Relaxed surfaces of Y4CO3 (P2/c)

Miller indices refer to the conventional cell with roughly a = 6.0 Å, b = 7.0 Å, c = 6.0 Å, beta = 109.4°. A slab's termination, or an adsorbate's site, needn't be the most stable one. Unless it was free, the lattice is the bulk crystal's, which may come from another functional.

A (10-1) slab (6 C, 18 O and 24 Y atoms), relaxed in r2SCAN:
48
Lattice="6.9023 0 0 0 6.9058 0 0 0 27.5205" pbc="T T F"
C 0.89 0.878 7.672
O 4.297 0.898 7.711
Y 6.081 2.539 7.706
Y 2.572 2.559 7.705
Y 2.565 6.08 7.686
Y 6.063 6.052 7.708
O 0.913 4.278 7.794
O 4.283 4.275 7.804
O 2.593 5.994 10.014
Y 0.846 0.825 10.092
Y 4.334 0.828 10.131
O 2.587 2.619 10.054
O 6.047 2.609 10.065
Y 0.835 4.344 10.135
Y 4.346 4.342 10.119
C 6.045 6.003 10.071
O 0.856 0.921 12.545
C 4.307 0.9 12.548
Y 2.615 2.556 12.531
Y 6.003 2.558 12.54
Y 6.016 6.072 12.516
O 0.852 4.268 12.585
O 4.311 4.283 12.581
Y 2.598 6.069 12.564
O 2.571 2.623 14.94
O 6.029 2.638 14.935
Y 0.865 0.834 15.005
Y 4.283 0.837 14.957
Y 0.879 4.348 14.981
Y 4.267 4.35 14.99
C 2.574 6.005 14.973
O 6.026 5.984 14.975
C 0.837 0.903 17.449
Y 2.536 2.564 17.402
Y 6.047 2.561 17.385
Y 2.547 6.078 17.39
Y 6.035 6.08 17.428
O 4.289 0.912 17.506
O 0.834 4.297 17.456
O 4.295 4.287 17.467
O 2.598 2.631 19.716
O 5.969 2.628 19.727
Y 4.316 0.826 19.835
Y 0.819 0.854 19.812
Y 4.31 4.347 19.815
Y 0.8 4.366 19.814
O 2.584 6.008 19.809
C 5.991 6.028 19.848

A (010) slab (4 C, 12 O and 16 Y atoms), relaxed in r2SCAN:
32
Lattice="5.9626 0 0 -1.9796 5.6371 0 0 0 27.4662" pbc="T T F"
Y 3.484 2.871 7.629
Y -0.491 5.585 7.629
O -0.495 1.409 7.908
O 1.497 4.228 7.938
C -1.485 4.228 9.323
Y 4.503 0.023 9.356
O 2.486 1.409 9.406
Y 0.469 2.795 9.356
Y 1.465 0 11.106
Y 3.508 2.818 11.106
C -0.495 1.409 11.204
O 1.497 4.228 11.22
Y 4.484 0.025 12.841
Y 0.488 2.793 12.841
O 2.486 1.409 12.907
O -1.485 4.228 12.905
O -0.495 1.409 14.562
Y 3.495 2.844 14.625
O 1.497 4.228 14.559
Y -0.501 5.612 14.625
O 2.486 1.409 16.246
C -1.485 4.228 16.262
Y 4.497 0 16.36
Y 0.475 2.819 16.36
C -0.495 1.409 18.143
Y 3.514 2.842 18.11
O 1.497 4.228 18.06
Y -0.52 5.614 18.11
O 2.486 1.409 19.529
O -1.485 4.228 19.558
Y 4.474 0.053 19.837
Y 0.499 2.766 19.837
